Relaxed structures: Cd2Al2S4Se

In Cd2Al2S4Se, every S atom was replaced by O or Te. Each began in the structure of Cd2Al2S4Se, and the atoms and the lattice relaxed within its symmetry.

Cd2Al2S4Se (P-3m1), relaxed in r2SCAN+D3(BJ) (VASP):
{"group": "P-3m1", "cell": {"a": 3.792, "c": 15.607}, "sites": [["Al", "2d", "1/3", "2/3", 0.6581], ["Cd", "2d", "1/3", "2/3", 0.1101], ["S", "2d", "1/3", "2/3", 0.3986], ["S", "2d", "1/3", "2/3", 0.7961], ["Se", "1a", 0, 0, 0]]}

Cd2Al2S4Se (P-3m1), relaxed in rev-vdW-DF2 (VASP):
{"group": "P-3m1", "cell": {"a": 3.818, "c": 15.64}, "sites": [["Al", "2d", "1/3", "2/3", 0.657], ["Cd", "2d", "1/3", "2/3", 0.1107], ["S", "2d", "1/3", "2/3", 0.4008], ["S", "2d", "1/3", "2/3", 0.796], ["Se", "1a", 0, 0, 0]]}

Cd2Al2S4Se (P-3m1), relaxed in vdW-DF-cx (SIESTA):
{"group": "P-3m1", "cell": {"a": 3.819, "c": 15.635}, "sites": [["Al", "2d", "1/3", "2/3", 0.657], ["Cd", "2d", "1/3", "2/3", 0.1107], ["S", "2d", "1/3", "2/3", 0.403], ["S", "2d", "1/3", "2/3", 0.7974], ["Se", "1a", 0, 0, 0]]}

Cd2Al2O4Se (P-3m1), relaxed in rev-vdW-DF2 (VASP):
{"group": "P-3m1", "cell": {"a": 3.457, "c": 11.958}, "sites": [["Al", "2d", "1/3", "2/3", 0.5948], ["Cd", "2d", "1/3", "2/3", 0.161], ["O", "2d", "1/3", "2/3", 0.4337], ["O", "2d", "1/3", "2/3", 0.7394], ["Se", "1a", 0, 0, 0]]}

Cd2Al2Te4Se (P-3m1), relaxed in rev-vdW-DF2 (VASP):
{"group": "P-3m1", "cell": {"a": 4.233, "c": 17.351}, "sites": [["Al", "2d", "1/3", "2/3", 0.6687], ["Cd", "2d", "1/3", "2/3", 0.0923], ["Se", "1a", 0, 0, 0], ["Te", "2d", "1/3", "2/3", 0.4007], ["Te", "2d", "1/3", "2/3", 0.8153]]}

Cd2Al2Te4Se (P-3m1), relaxed in vdW-DF-cx (SIESTA):
{"group": "P-3m1", "cell": {"a": 4.229, "c": 17.391}, "sites": [["Al", "2d", "1/3", "2/3", 0.6698], ["Cd", "2d", "1/3", "2/3", 0.0918], ["Se", "1a", 0, 0, 0], ["Te", "2d", "1/3", "2/3", 0.4003], ["Te", "2d", "1/3", "2/3", 0.8165]]}
